Relaxed structures: Fd-3m LaNi2(111) on Pnma PdSi(101)

5 cells of LaNi2(111) on 4 of PdSi(101), with [1-21] along [1-1-1]; the film is strained by +2.5% and −3.5% in the plane and +0.7% along its normal. The learned potential PET-MAD placed the film on the substrate, for up to three pairs of terminations. DFT then relaxed up to 6 Å on each side of the interface, with the rest of the substrate held and the rest of the film rigid, and the same atoms of each slab alone.

The interface (30 La, 60 Ni, 48 Pd and 48 Si atoms), relaxed in r2SCAN+rVV10:
186
Lattice="3.4112 8.3156 0 -10.2335 8.3156 0 0 0 38.4" pbc="T T F"
Pd -4.269 3.896 7.032
Pd -0.858 3.896 7.032
Pd -9.388 8.047 7.045
Pd -5.977 8.047 7.045
Pd -2.566 8.047 7.045
Pd 0.845 8.047 7.045
Pd -7.68 12.211 7.032
Pd -4.269 12.211 7.032
Si -0.856 1.481 7.107
Si -7.678 9.797 7.107
Si -4.267 9.797 7.107
Si -0.856 9.797 7.107
Si -7.678 6.274 7.646
Si -4.267 6.274 7.646
Si -0.856 6.274 7.646
Si 2.555 6.274 7.646
Si -2.562 4.335 8.579
Si 0.849 4.335 8.579
Si -5.973 12.65 8.579
Si -2.562 12.65 8.579
Si -9.377 9.095 9.166
Si -5.966 9.095 9.166
Si -2.555 9.095 9.166
Si 0.856 9.095 9.166
Pd -0.848 2.489 9.486
Pd -5.972 6.646 9.525
Pd -2.561 6.646 9.525
Pd 0.851 6.646 9.525
Pd -7.671 10.804 9.486
Pd -4.26 10.804 9.486
Pd -0.848 10.804 9.486
Pd -5.972 14.962 9.525
Pd -2.558 4.231 11.038
Pd 0.853 4.231 11.038
Pd -7.676 8.419 11.03
Pd -4.265 8.419 11.03
Pd -0.854 8.419 11.03
Pd 2.557 8.419 11.03
Pd -5.969 12.547 11.038
Pd -2.558 12.547 11.038
Si -4.265 5.992 11.28
Si -0.854 5.992 11.28
Si -7.676 14.308 11.28
Si -4.265 14.308 11.28
Si -0.853 2.482 11.863
Si -7.675 10.797 11.863
Si -4.264 10.797 11.863
Si -0.853 10.797 11.863
Si -9.381 8.829 12.737
Si -5.97 8.829 12.737
Si -2.558 8.829 12.737
Si 0.853 8.828 12.737
Si 0.888 5.292 13.338
Si -6.026 5.328 13.386
Si -2.575 5.301 13.352
Si -5.994 13.642 13.353
Pd -0.867 7.026 13.528
Pd -2.576 2.905 13.567
Pd 0.845 2.88 13.588
Pd -7.729 7.086 13.615
Pd -4.249 7.077 13.567
Pd 2.533 7.072 13.615
Pd -5.927 11.221 13.572
Pd -2.557 11.215 13.601
Pd 0.737 8.831 15.048
Pd -0.792 4.647 15.09
Pd -4.272 4.719 15.113
Pd -5.949 8.827 15.109
Pd -2.441 8.786 15.138
Pd -4.326 13.007 15.144
Pd -9.334 8.854 15.244
Si -7.612 10.563 15.239
Pd -7.556 13 15.212
Si -0.902 2.192 15.35
Si -4.195 10.502 15.374
Si -0.822 10.632 15.525
Si 1.741 6.816 16.034
Si -0.764 6.967 16.04
Si -4.166 7.077 16.021
Si -7.774 7.014 16.119
Si -2.533 5.105 16.832
Si -6.116 5.271 17.059
Pd -6.482 15.133 17.25
Si -6.314 12.598 17.317
Pd -2.432 2.015 17.359
Si -0.629 3.701 17.426
Si -6.009 10.004 17.388
Pd -8.418 11.057 17.385
Si -0.253 0.884 17.528
Si -2.258 9.782 17.491
Pd -4.099 11.495 17.546
Pd -5.899 7.58 17.559
Pd -2.444 7.391 17.675
Pd -1.247 11.902 17.656
Pd 0.528 7.674 18.009
La 1.577 5.164 19.118
Ni -0.283 2.411 19.218
La -8.044 8.864 19.375
Ni -6.272 11.317 19.385
Ni -5.454 6.057 19.549
Ni 2.892 7.958 19.518
Ni -1.1 9.5 19.477
Si 1.237 9.579 19.629
La -2.905 4.491 19.703
La -4.215 8.994 19.748
La -4.666 13.706 19.659
Ni -2.161 8.117 21.406
Ni -4.671 11.463 21.438
Ni -0.908 0.797 21.526
Ni -1.204 3.205 21.457
Ni -4.064 6.489 21.529
Ni -6.396 7.326 21.491
Ni -6.587 9.846 21.497
Ni 0.118 10.116 21.517
Ni -2.289 10.667 21.459
Ni -7.069 12.306 21.458
Ni -2.593 13.081 21.521
Ni -7.395 14.703 21.468
Ni 0.743 4.773 21.623
La 0.312 7.433 21.6
Ni -8.898 7.915 21.612
Ni -1.686 5.653 21.717
La -9.158 10.603 22.637
La -3.747 4.021 23.045
La -4.324 9.083 23.038
La -5.074 13.914 23.01
Ni -1.887 1.902 23.619
Ni -2.644 6.835 23.616
Ni -7.415 8.472 23.574
Ni -3.267 11.77 23.597
Ni -8.033 13.463 23.578
La -1.301 9.413 24.029
La -0.641 4.781 24.11
La -5.612 6.341 24.084
La 3.021 7.887 24.058
La -6.356 11.241 24.111
Ni -0.469 2.144 25.679
Ni -2.854 2.968 25.672
Ni -3.195 5.466 25.676
Ni 1.24 6.294 25.672
Ni -7.971 7.129 25.676
Ni -1.151 7.133 25.679
Ni -3.536 7.957 25.672
Ni -5.927 8.796 25.679
Ni 0.898 8.792 25.676
Ni -8.312 9.62 25.672
Ni -3.877 10.455 25.676
Ni -8.653 12.118 25.676
Ni -1.833 12.123 25.679
Ni -4.218 12.946 25.672
Ni -6.609 13.786 25.679
La -0.82 4.647 27.242
La -5.596 6.31 27.242
La -1.502 9.636 27.242
La -6.278 11.299 27.242
La -6.96 16.289 27.242
Ni 0.984 2.447 27.741
Ni -3.792 4.11 27.741
Ni 0.302 7.436 27.741
Ni -4.474 9.1 27.741
Ni -5.156 14.089 27.741
La -2.006 1.93 28.318
La 2.087 5.256 28.318
La -2.688 6.919 28.318
La -7.464 8.582 28.318
La -3.37 11.908 28.318
Ni 0.103 3.51 29.868
Ni -2.314 4.298 29.873
Ni -4.673 5.173 29.868
Ni -7.089 5.961 29.873
Ni -0.186 6.024 29.87
Ni 1.78 7.624 29.873
Ni -4.962 7.687 29.87
Ni -0.58 8.499 29.868
Ni -2.996 9.287 29.873
Ni -9.738 9.35 29.87
Ni -5.355 10.162 29.868
Ni -7.772 10.95 29.873
Ni -0.869 11.013 29.87
Ni -5.644 12.676 29.87
Ni -6.037 15.152 29.868
La -1.551 1.367 31.427
La -2.233 6.356 31.427
La -7.009 8.019 31.427
La -2.916 11.346 31.427
La -7.691 13.009 31.427

The strained slab of Fd-3m LaNi2(111) alone (30 La and 60 Ni atoms), relaxed in r2SCAN+rVV10:
90
Lattice="3.4112 8.3156 0 -10.2335 8.3156 0 0 0 25.6" pbc="T T F"
La -7.475 8.451 6.647
La 1.422 3.67 6.886
La -4.822 13.145 6.873
La -3.856 8.906 7.017
La -3.865 4.088 7.197
Ni -5.726 6.274 7.218
Ni -6.073 10.906 7.228
Ni -6.558 15.844 7.328
Ni 0.311 1.587 7.449
Ni -1.307 9.48 7.384
La 0.502 7.512 7.668
Ni -1.156 3.2 8.871
Ni -1.736 5.584 8.977
Ni -4.101 6.388 8.989
Ni -2.192 7.942 8.972
Ni 0.261 10.144 8.964
Ni -7.074 12.255 9.04
Ni -2.713 13.091 9.049
Ni -7.552 14.6 8.96
Ni 0.718 4.933 9.054
Ni -8.742 8.296 9.15
Ni 2.382 8.954 9.052
Ni -2.304 10.71 9.085
Ni -4.641 11.42 9.072
Ni -6.412 7.369 9.163
Ni -6.686 9.766 9.171
La -5.126 14.057 10.328
La -9.227 10.667 10.377
La -4.286 9.04 10.547
La -3.661 3.978 10.632
Ni -1.808 1.942 11.095
Ni -2.712 6.76 11.093
Ni -8.017 13.425 11.102
Ni -7.406 8.48 11.193
La -0.97 9.053 11.228
Ni -3.227 11.761 11.157
La -0.581 5.046 11.431
La 2.874 7.81 11.461
La -5.648 6.274 11.619
La -6.265 11.273 11.635
Ni -0.454 2.136 13.185
Ni -2.839 2.959 13.178
Ni -3.18 5.458 13.182
Ni 1.255 6.286 13.178
Ni -7.955 7.121 13.182
Ni -1.136 7.125 13.185
Ni -3.521 7.949 13.178
Ni -5.912 8.788 13.185
Ni 0.913 8.784 13.182
Ni -8.296 9.612 13.178
Ni -3.862 10.447 13.182
Ni -8.638 12.11 13.182
Ni -1.818 12.114 13.185
Ni -4.203 12.938 13.178
Ni -6.594 13.777 13.185
La -0.805 4.639 14.748
La -5.581 6.302 14.748
La -1.487 9.628 14.748
La -6.263 11.291 14.748
La -6.945 16.28 14.748
Ni 0.999 2.439 15.247
Ni -3.776 4.102 15.247
Ni 0.317 7.428 15.247
Ni -4.459 9.091 15.247
Ni -5.141 14.081 15.247
La -1.991 1.921 15.824
La 2.103 5.247 15.824
La -2.673 6.911 15.824
La -7.449 8.574 15.824
La -3.355 11.9 15.824
Ni 0.118 3.501 17.374
Ni -2.299 4.29 17.379
Ni -4.658 5.165 17.374
Ni -7.074 5.953 17.379
Ni -0.171 6.016 17.376
Ni 1.795 7.616 17.379
Ni -4.947 7.679 17.376
Ni -0.565 8.491 17.374
Ni -9.723 9.342 17.376
Ni -2.981 9.279 17.379
Ni -5.34 10.154 17.374
Ni -7.756 10.942 17.379
Ni -0.853 11.005 17.376
Ni -5.629 12.668 17.376
Ni -6.022 15.143 17.374
La -1.536 1.359 18.933
La -2.218 6.348 18.933
La -6.994 8.011 18.933
La -2.901 11.337 18.933
La -7.676 13.001 18.933

The interface (30 La, 60 Ni, 48 Pd and 48 Si atoms), relaxed in r2SCAN+rVV10:
186
Lattice="3.4112 8.3156 0 -10.2335 8.3156 0 0 0 38.4" pbc="T T F"
Pd -4.269 3.896 6.793
Pd -0.858 3.896 6.793
Pd -9.388 8.047 6.806
Pd -5.977 8.047 6.806
Pd -2.566 8.047 6.806
Pd 0.845 8.047 6.806
Pd -7.68 12.211 6.793
Pd -4.269 12.211 6.793
Si -0.856 1.481 6.868
Si -7.678 9.797 6.868
Si -4.267 9.797 6.868
Si -0.856 9.797 6.868
Si -7.678 6.274 7.407
Si -4.267 6.274 7.407
Si -0.856 6.274 7.407
Si 2.555 6.274 7.407
Si -2.562 4.335 8.34
Si 0.849 4.335 8.34
Si -5.973 12.65 8.34
Si -2.562 12.65 8.34
Si -9.377 9.095 8.928
Si -5.966 9.095 8.928
Si -2.555 9.095 8.928
Si 0.856 9.095 8.928
Pd -0.848 2.489 9.247
Pd -7.671 10.804 9.247
Pd -4.26 10.804 9.247
Pd -0.848 10.804 9.247
Pd -5.972 6.646 9.286
Pd -2.561 6.646 9.286
Pd 0.851 6.646 9.286
Pd -5.972 14.962 9.286
Pd -2.558 4.231 10.799
Pd 0.853 4.231 10.799
Pd -7.676 8.419 10.791
Pd -4.265 8.419 10.791
Pd -0.854 8.419 10.791
Pd 2.557 8.419 10.791
Pd -5.969 12.547 10.799
Pd -2.558 12.547 10.799
Si -4.265 5.992 11.04
Si -0.854 5.992 11.04
Si -7.676 14.308 11.04
Si -4.265 14.308 11.04
Si -0.853 2.482 11.624
Si -7.675 10.797 11.624
Si -4.264 10.797 11.624
Si -0.853 10.797 11.624
Si -9.381 8.829 12.498
Si -5.97 8.829 12.498
Si -2.558 8.829 12.498
Si 0.853 8.828 12.498
Si -5.98 5.319 13.078
Si -2.544 5.29 13.12
Si 0.85 5.308 13.097
Si -5.981 13.615 13.127
Pd 0.852 2.881 13.349
Pd -7.695 7.065 13.347
Pd -4.244 7.063 13.318
Pd 2.57 7.054 13.345
Pd -2.57 11.208 13.336
Pd -2.552 2.884 13.363
Pd -0.87 7.053 13.355
Pd -5.969 11.218 13.362
Pd -4.303 4.642 14.844
Pd -0.781 4.681 14.896
Pd -9.361 8.834 14.905
Pd -5.957 8.782 14.872
Pd -2.563 8.848 14.884
Pd 0.844 8.754 14.878
Pd -7.745 12.974 14.92
Pd -4.222 12.999 14.877
Si -0.851 2.218 15.184
Si -7.66 10.534 15.176
Si -0.873 10.529 15.181
Si -4.243 10.552 15.192
Si -4.262 6.991 15.739
Si 2.557 7.007 15.783
Si -7.698 7.044 15.851
Si -0.837 7.024 15.853
Si -5.946 5.027 16.734
Si -2.624 5.113 16.664
Si -5.939 13.444 16.689
Si 0.862 4.935 16.937
Si 0.753 9.742 17.117
Si -5.823 9.762 17.162
Pd -1.03 3.328 17.337
Pd -2.628 7.517 17.342
Si -9.396 9.941 17.269
Pd -5.916 7.375 17.374
Pd 0.932 7.38 17.448
Si -2.569 9.915 17.397
Pd -7.499 11.55 17.375
Pd -4.404 11.642 17.359
Pd -0.713 11.607 17.355
Pd -6.049 15.83 17.411
La -1.171 5.902 19.373
La -7.229 13.87 19.532
La -7.366 8.992 19.667
La -2.591 12.626 19.682
La -1.301 1.509 19.755
Ni -1.614 4.434 21.545
Ni -3.978 5.365 21.546
Ni 0.596 6.214 21.506
Ni -6.394 6.273 21.515
Ni -4.405 7.913 21.497
Ni -2.271 9.643 21.517
Ni -7.066 11.246 21.54
Ni -0.218 11.204 21.53
Ni -5 12.906 21.505
Ni -5.345 15.364 21.527
Ni 0.801 3.716 21.558
Ni 2.525 7.831 21.569
Ni 0.142 8.694 21.573
Ni -9.125 9.569 21.629
Ni -4.667 10.425 21.572
La -1.974 7.108 22.62
La -6.63 8.691 22.928
La -2.59 12.002 22.948
La -7.352 13.668 22.94
La -1.258 2.078 23.033
Ni -3.04 4.236 23.606
Ni 1.076 7.572 23.615
Ni -3.708 9.217 23.569
Ni -8.489 10.922 23.621
Ni -4.373 14.211 23.594
La -0.09 4.865 24.106
La -4.76 6.433 24.119
La -9.557 8.09 24.141
La -0.781 9.693 24.126
La -5.49 11.4 24.127
Ni 0.308 2.264 25.686
Ni -2.082 3.103 25.679
Ni -4.467 3.927 25.686
Ni -2.424 5.595 25.683
Ni 2.011 6.43 25.679
Ni -7.199 7.258 25.683
Ni -0.374 7.253 25.686
Ni -2.765 8.093 25.679
Ni -5.149 8.916 25.686
Ni 1.67 8.921 25.683
Ni -7.54 9.756 25.679
Ni -3.106 10.584 25.683
Ni -7.881 12.247 25.683
Ni -3.447 13.082 25.679
Ni -5.832 13.906 25.686
La -0.038 4.76 27.268
La -4.813 6.423 27.268
La -9.589 8.086 27.268
La -0.72 9.749 27.268
La -5.495 11.413 27.268
Ni -1.151 1.965 27.726
Ni -1.834 6.954 27.726
Ni -6.609 8.617 27.726
Ni -2.516 11.944 27.726
Ni -7.291 13.607 27.726
La -2.956 4.164 28.375
La 1.137 7.49 28.375
La -3.638 9.153 28.375
La -8.414 10.816 28.375
La -4.321 14.142 28.375
Ni -0.229 0.839 29.832
Ni -0.6 3.254 29.83
Ni -5.376 4.917 29.83
Ni 1.57 5.011 29.824
Ni -0.911 5.828 29.832
Ni -3.205 6.675 29.824
Ni -5.686 7.491 29.832
Ni -1.283 8.243 29.83
Ni -7.981 8.338 29.824
Ni -6.058 9.906 29.83
Ni 0.888 10.001 29.824
Ni -1.593 10.817 29.832
Ni -3.888 11.664 29.824
Ni -6.369 12.48 29.832
Ni -6.74 14.895 29.83
Ni 0.096 4.631 31.587
Ni -4.68 6.295 31.587
Ni -9.455 7.958 31.587
Ni -0.586 9.621 31.587
Ni -5.362 11.284 31.587
La -2.942 4.146 31.68
La 1.151 7.473 31.68
La -3.624 9.136 31.68
La -8.4 10.799 31.68
La -4.306 14.125 31.68

The strained slab of Fd-3m LaNi2(111) alone (30 La and 60 Ni atoms), relaxed in r2SCAN+rVV10:
90
Lattice="3.4112 8.3156 0 -10.2335 8.3156 0 0 0 25.6" pbc="T T F"
La -0.481 2.562 6.847
La -1.339 7.427 6.889
La -5.982 9.204 6.853
La -1.929 12.464 6.878
La -6.798 14.067 6.898
Ni -3.53 2.941 8.467
Ni 0.948 3.806 8.495
Ni -1.517 4.621 8.482
Ni -3.843 5.465 8.489
Ni -6.298 6.275 8.487
Ni 0.571 6.263 8.471
Ni -8.649 7.109 8.493
Ni -4.196 7.93 8.466
Ni 2.566 7.934 8.485
Ni 0.213 8.762 8.496
Ni -8.975 9.592 8.463
Ni -2.199 9.606 8.479
Ni -4.525 10.448 8.495
Ni -6.971 11.28 8.48
Ni -4.894 12.919 8.47
La -1.249 2.033 9.976
La -1.914 7.037 10.047
La -6.697 8.685 9.994
La -2.608 12.025 10.019
La -7.372 13.697 10.056
Ni -3.029 4.237 10.598
Ni 1.062 7.561 10.6
Ni -3.709 9.222 10.601
Ni -8.483 10.885 10.6
Ni -4.398 14.216 10.598
La -0.058 4.735 11.134
La -4.832 6.416 11.134
La -9.602 8.102 11.134
La -0.731 9.757 11.136
La -5.513 11.396 11.138
Ni 0.317 2.26 12.698
Ni -2.074 3.099 12.691
Ni -4.459 3.923 12.698
Ni -2.415 5.59 12.694
Ni 2.019 6.425 12.691
Ni -0.365 7.249 12.698
Ni -7.19 7.254 12.694
Ni -2.756 8.089 12.691
Ni -5.141 8.912 12.698
Ni 1.679 8.917 12.694
Ni -7.532 9.752 12.691
Ni -3.097 10.58 12.694
Ni -7.873 12.243 12.694
Ni -3.438 13.078 12.691
Ni -5.823 13.902 12.698
La -0.029 4.756 14.279
La -4.805 6.419 14.279
La -9.58 8.082 14.279
La -0.711 9.745 14.279
La -5.487 11.408 14.279
Ni -1.143 1.961 14.737
Ni -1.825 6.95 14.737
Ni -6.601 8.613 14.737
Ni -2.507 11.94 14.737
Ni -7.283 13.603 14.737
La -2.947 4.159 15.387
La 1.146 7.486 15.387
La -3.63 9.149 15.387
La -8.405 10.812 15.387
La -4.312 14.138 15.387
Ni -0.22 0.834 16.843
Ni -0.592 3.249 16.841
Ni -5.367 4.913 16.841
Ni 1.579 5.007 16.836
Ni -0.902 5.824 16.843
Ni -3.197 6.67 16.836
Ni -5.678 7.487 16.843
Ni -1.274 8.239 16.841
Ni -7.972 8.334 16.836
Ni -6.05 9.902 16.841
Ni 0.897 9.997 16.836
Ni -1.584 10.813 16.843
Ni -3.879 11.66 16.836
Ni -6.36 12.476 16.843
Ni -6.732 14.891 16.841
Ni 0.105 4.627 18.598
Ni -4.671 6.29 18.598
Ni -9.447 7.954 18.598
Ni -0.578 9.617 18.598
Ni -5.353 11.28 18.598
La -2.933 4.142 18.692
La 1.16 7.468 18.692
La -3.616 9.132 18.692
La -8.391 10.795 18.692
La -4.298 14.121 18.692
